Relaxed structures: R-3m RbLaS2(10-14) on Pm-3m SrTiO3(100)

2 cells of RbLaS2(10-14) on 5 of SrTiO3(100), with [20-2-1] along [012]; the film is strained by +1.6% and −3.9% in the plane and +0.9% along its normal. The learned potential PET-MAD placed the film on the substrate, for up to three pairs of terminations. DFT then relaxed up to 6 Å on each side of the interface, with the rest of the substrate held and the rest of the film rigid, and the same atoms of each slab alone.

The interface (12 La, 75 O, 12 Rb, 24 S, 25 Sr and 25 Ti atoms), relaxed in r2SCAN+rVV10:
173
Lattice="3.902 7.804 0 -7.804 3.902 0 0 0 50.4" pbc="T T F"
O -1.954 1.948 7.2
O -5.856 5.85 7.2
O -1.954 5.85 7.2
O 1.948 5.85 7.2
O -1.954 9.752 7.2
Sr -7.8 3.904 7.408
Sr -3.898 3.904 7.408
Sr 0.004 3.904 7.408
Sr -3.898 7.806 7.408
Sr 0.004 7.806 7.408
O -0.001 1.949 9.146
Ti -1.95 1.952 9.1
O -5.854 3.9 9.145
O -1.952 3.9 9.145
O 1.95 3.9 9.145
Ti -5.852 5.854 9.1
O -3.903 5.851 9.146
Ti -1.95 5.854 9.1
O -0.001 5.851 9.146
Ti 1.952 5.854 9.1
O -1.952 7.802 9.145
O 1.95 7.802 9.145
O -3.903 9.753 9.146
Ti -1.95 9.756 9.1
O -0.001 9.753 9.146
O -1.952 1.949 11.111
O -5.854 5.851 11.111
O -1.952 5.851 11.111
O 1.95 5.851 11.111
O -1.952 9.753 11.111
Sr -7.802 3.903 11.154
Sr -3.9 3.903 11.154
Sr 0.002 3.903 11.154
Sr -3.9 7.805 11.154
Sr 0.002 7.805 11.154
O -3.902 1.951 13.046
Ti -1.951 1.951 13.046
O 0 1.951 13.046
O -5.853 3.902 13.046
O -1.951 3.902 13.046
O 1.951 3.902 13.046
Ti -5.853 5.853 13.046
O -3.902 5.853 13.046
Ti -1.951 5.853 13.046
O 0 5.853 13.046
Ti 1.951 5.853 13.046
O -1.951 7.804 13.046
O 1.951 7.804 13.046
O -3.902 9.755 13.046
Ti -1.951 9.755 13.046
Sr 0 0 14.997
O -1.951 1.951 14.997
Sr -3.902 3.902 14.997
Sr 0 3.902 14.997
O -5.853 5.853 14.997
O -1.951 5.853 14.997
O 1.951 5.853 14.997
Sr -3.902 7.804 14.997
Sr 0 7.804 14.997
O -1.951 9.755 14.997
O -3.902 1.951 16.948
Ti -1.951 1.951 16.948
O 0 1.951 16.948
O -5.853 3.902 16.948
O -1.951 3.902 16.948
O 1.951 3.902 16.948
Ti -5.853 5.853 16.948
O -3.902 5.853 16.948
Ti -1.951 5.853 16.948
O 0 5.853 16.948
Ti 1.951 5.853 16.948
O -1.951 7.804 16.948
O 1.951 7.804 16.948
O -3.902 9.755 16.948
Ti -1.951 9.755 16.948
Sr 0 0 18.899
O -1.951 1.951 18.899
Sr -3.902 3.902 18.899
Sr 0 3.902 18.899
O -5.853 5.853 18.899
O -1.951 5.853 18.899
O 1.951 5.853 18.899
Sr -3.902 7.804 18.899
Sr 0 7.804 18.899
O -1.951 9.755 18.899
O 1.949 3.91 20.741
O -3.896 1.957 20.846
O -3.893 5.824 20.76
Ti 1.917 5.839 20.842
Ti -5.867 5.868 20.794
Ti -1.988 5.887 20.8
O -1.941 7.791 20.798
O -3.881 9.752 20.844
Ti -1.981 1.937 20.886
O 0.023 1.927 20.866
O -5.836 3.898 20.929
O -1.921 3.902 20.873
O 0.006 5.849 20.917
O 1.954 7.788 20.854
Ti -1.981 9.768 20.865
O -5.734 6.094 22.721
O -1.97 1.918 22.825
Sr -0.071 3.848 22.786
Sr -3.834 3.878 22.786
O 2.08 5.76 22.811
O -2.11 5.917 22.79
O -1.93 9.586 22.839
Sr 3.768 7.8 22.876
Sr -3.883 7.918 22.914
Sr -0.011 7.881 22.911
O -5.811 3.949 24.265
O -0.049 5.739 24.428
Ti -5.846 5.936 24.502
O 0.083 1.903 24.619
Ti -2.055 5.904 24.603
Ti 1.713 5.815 24.673
Ti -1.945 10.023 24.735
O -1.927 3.858 24.804
O -3.9 5.789 24.792
O 1.911 7.645 24.755
O -5.791 7.773 24.812
Ti -1.909 2.017 24.907
O 0.052 9.659 24.882
O -1.776 7.68 24.969
O -3.768 9.817 24.999
La -0.435 8.296 27.105
S -5.453 3.16 27.174
S -1.601 1.532 27.274
La -4.237 10.421 27.391
S 0.806 5.73 27.481
Rb -2.568 4.545 27.609
Rb -6.298 6.547 27.59
S -3.248 7.731 27.781
S -0.338 8.422 30.161
S -4.275 10.461 30.299
Rb -5.104 3.799 30.541
La 0.741 5.804 30.531
Rb -1.254 1.889 30.581
La -3.128 7.78 30.553
S -2.05 5.063 30.796
S -5.976 7.016 30.792
S 0.734 5.778 33.456
S -3.168 7.729 33.456
La -2.068 5.05 33.682
La -5.97 7.001 33.682
Rb -0.118 8.953 33.682
Rb -4.02 10.904 33.682
S -0.968 2.373 33.91
S -4.87 4.324 33.91
S -2.09 5.008 36.598
S -5.992 6.959 36.598
La -0.99 2.328 36.825
La -4.892 4.279 36.825
Rb 0.96 6.232 36.825
Rb -2.942 8.183 36.825
S 0.11 9.406 37.053
S -3.792 11.357 37.053
S -1.007 2.3 39.743
S -4.909 4.251 39.743
Rb -1.869 5.447 39.947
Rb -5.771 7.398 39.947
La 0.106 9.4 39.971
La -3.796 11.351 39.971
S 1.183 6.677 40.124
S -2.719 8.628 40.124
S 0.042 9.271 42.84
S -3.86 11.222 42.84
La 1.113 6.541 42.909
La -2.789 8.492 42.909
Rb -0.792 2.72 43.221
Rb -4.694 4.671 43.221
S -1.621 5.942 43.233
S -5.523 7.893 43.233

The strained slab of R-3m RbLaS2(10-14) alone (12 La, 12 Rb and 24 S atoms), relaxed in r2SCAN+rVV10:
48
Lattice="3.902 7.804 0 -7.804 3.902 0 0 0 30.24" pbc="T T F"
S -1.44 1.447 7.133
S -5.342 3.398 7.135
Rb -2.268 4.672 7.132
Rb -6.168 6.621 7.131
La -0.282 8.64 7.449
La -4.184 10.591 7.449
S 0.798 5.923 7.517
S -3.104 7.875 7.517
S -0.349 8.503 10.24
S -4.252 10.454 10.24
Rb -1.195 1.934 10.432
Rb -5.097 3.885 10.433
La 0.734 5.791 10.402
La -3.168 7.743 10.402
S -2.057 5.088 10.628
S -5.959 7.039 10.629
S 0.732 5.785 13.324
S -3.17 7.736 13.324
La -2.069 5.057 13.55
La -5.971 7.008 13.55
Rb -0.119 8.96 13.551
Rb -4.021 10.911 13.551
S -0.97 2.379 13.779
S -4.872 4.33 13.779
S -2.092 5.014 16.467
S -5.994 6.965 16.467
La -0.991 2.335 16.693
La -4.893 4.286 16.693
Rb 0.959 6.239 16.694
Rb -2.943 8.19 16.694
S 0.108 9.413 16.921
S -3.794 11.364 16.921
S -1.008 2.307 19.612
S -4.91 4.258 19.612
Rb -1.87 5.454 19.815
Rb -5.772 7.405 19.815
La 0.105 9.407 19.839
La -3.797 11.358 19.839
S 1.182 6.684 19.992
S -2.72 8.635 19.992
S 0.041 9.278 22.708
S -3.861 11.229 22.708
La 1.111 6.548 22.778
La -2.791 8.499 22.778
Rb -0.793 2.727 23.09
Rb -4.695 4.678 23.09
S -1.623 5.949 23.101
S -5.525 7.9 23.101

The interface (12 La, 75 O, 12 Rb, 24 S, 25 Sr and 25 Ti atoms), relaxed in r2SCAN+rVV10:
173
Lattice="3.902 7.804 0 -7.804 3.902 0 0 0 50.4" pbc="T T F"
O -3.856 1.98 7.169
O 0.046 1.979 7.169
O -5.815 3.937 7.163
O -1.913 3.937 7.163
O -3.856 5.881 7.169
O 0.046 5.881 7.169
O -5.815 7.839 7.163
O -1.913 7.839 7.163
O 1.989 7.839 7.163
O -3.856 9.783 7.169
Ti -2.012 1.904 7.256
Ti -5.914 5.806 7.256
Ti -2.012 5.806 7.256
Ti 1.89 5.806 7.256
Ti -2.012 9.708 7.256
Sr -3.937 3.886 8.997
Sr -0.035 3.886 8.997
Sr -3.937 7.787 8.997
Sr -0.035 7.787 8.997
Sr 3.867 7.787 8.997
O -1.932 1.957 9.097
O -5.834 5.859 9.097
O -1.932 5.859 9.097
O 1.97 5.859 9.097
O -1.932 9.761 9.097
O -3.88 1.952 11.047
O 0.022 1.952 11.047
O -5.825 3.902 11.048
O -1.923 3.902 11.048
O -3.88 5.854 11.047
O 0.022 5.854 11.047
O -5.825 7.804 11.048
O -1.923 7.804 11.048
O 1.979 7.804 11.048
O -3.88 9.756 11.047
Ti -1.994 1.948 11.065
Ti -5.896 5.85 11.065
Ti -1.994 5.85 11.065
Ti 1.908 5.85 11.065
Ti -1.994 9.752 11.065
Sr 0 0 12.987
O -1.951 1.951 12.987
Sr -3.902 3.902 12.987
Sr 0 3.902 12.987
O -5.853 5.853 12.987
O -1.951 5.853 12.987
O 1.951 5.853 12.987
Sr -3.902 7.804 12.987
Sr 0 7.804 12.987
O -1.951 9.755 12.987
O -3.902 1.951 14.938
Ti -1.951 1.951 14.938
O 0 1.951 14.938
O -5.853 3.902 14.938
O -1.951 3.902 14.938
O 1.951 3.902 14.938
Ti -5.853 5.853 14.938
O -3.902 5.853 14.938
Ti -1.951 5.853 14.938
O 0 5.853 14.938
Ti 1.951 5.853 14.938
O -1.951 7.804 14.938
O 1.951 7.804 14.938
O -3.902 9.755 14.938
Ti -1.951 9.755 14.938
Sr 0 0 16.889
O -1.951 1.951 16.889
Sr -3.902 3.902 16.889
Sr 0 3.902 16.889
O -5.853 5.853 16.889
O -1.951 5.853 16.889
O 1.951 5.853 16.889
Sr -3.902 7.804 16.889
Sr 0 7.804 16.889
O -1.951 9.755 16.889
O -3.902 1.951 18.84
Ti -1.951 1.951 18.84
O 0 1.951 18.84
O -5.853 3.902 18.84
O -1.951 3.902 18.84
O 1.951 3.902 18.84
Ti -5.853 5.853 18.84
O -3.902 5.853 18.84
Ti -1.951 5.853 18.84
O 0 5.853 18.84
Ti 1.951 5.853 18.84
O -1.951 7.804 18.84
O 1.951 7.804 18.84
O -3.902 9.755 18.84
Ti -1.951 9.755 18.84
O -1.924 1.972 20.748
Sr -3.904 3.864 20.75
Sr -3.888 7.837 20.745
Sr 0.004 7.807 20.75
Sr 3.882 7.793 20.744
Sr -0.015 3.912 20.754
O 1.915 5.827 20.751
O -5.834 5.859 20.833
O -1.968 5.862 20.837
O -1.933 9.751 20.759
O 1.941 7.808 22.615
O -3.863 9.742 22.588
O -0.028 9.765 22.641
O -1.966 3.889 22.702
Ti -5.857 5.894 22.738
O -5.847 7.811 22.745
Ti -2.009 1.941 22.771
O 0.008 1.966 22.795
O -5.867 3.954 22.822
Ti -1.972 5.807 22.795
O -0.007 5.829 22.844
Ti 1.996 5.862 22.771
Ti -1.956 9.748 22.806
O -3.915 5.857 22.86
O -1.927 7.755 22.851
Sr -0.021 0.104 24.493
Sr -0.036 3.884 24.503
Sr 0.065 7.688 24.524
Sr -3.845 7.87 24.544
O -2.119 1.851 24.61
Sr -4.006 3.85 24.564
O 2.223 6.008 24.576
O -1.963 9.785 24.655
O -1.986 5.563 24.872
O -5.915 6.093 24.954
S 0.755 5.567 27.209
La -5.916 6.676 27.326
La -1.961 5.1 27.355
S -3.187 7.62 27.429
S -0.893 2.216 27.594
S -4.729 4.077 27.606
Rb -0.048 8.843 27.68
Rb -4.025 10.629 27.677
S -1.996 4.881 30.321
S -5.902 6.774 30.309
La -0.879 2.223 30.54
La -4.774 4.155 30.573
Rb 1.058 6.052 30.572
Rb -2.877 8.021 30.665
S 0.213 9.262 30.822
S -3.691 11.225 30.816
S -0.894 2.18 33.482
S -4.796 4.131 33.482
Rb -1.745 5.355 33.709
Rb -5.647 7.306 33.709
La 0.207 9.255 33.709
La -3.695 11.206 33.709
S 1.306 6.578 33.937
S -2.596 8.529 33.937
S 0.184 9.213 36.625
S -3.718 11.164 36.625
Rb -0.667 2.633 36.852
Rb -4.569 4.584 36.852
La 1.285 6.534 36.852
La -2.617 8.485 36.852
S -1.518 5.807 37.08
S -5.42 7.758 37.08
S 1.268 6.506 39.77
S -2.634 8.457 39.77
Rb -3.496 1.849 39.974
Rb -7.398 3.8 39.974
La -1.521 5.802 39.998
La -5.423 7.753 39.998
S -0.444 3.078 40.151
S -4.346 5.029 40.151
La -0.514 2.943 42.936
La -4.417 4.894 42.936
S -1.585 5.673 42.866
S -5.487 7.624 42.866
Rb 1.483 6.926 43.248
Rb -2.419 8.877 43.248
S -3.249 2.343 43.26
S -7.151 4.294 43.26
